Relaxed crystal structures

ScCoSi (Pnma), relaxed in LDA:
{"group": "Pnma", "cell": {"a": 6.346, "b": 3.926, "c": 6.621}, "sites": [["Sc", "4c", 0.0107, 0.25, 0.1919], ["Co", "4c", 0.3497, 0.25, 0.9391], ["Si", "4c", 0.2044, 0.25, 0.6113]]}
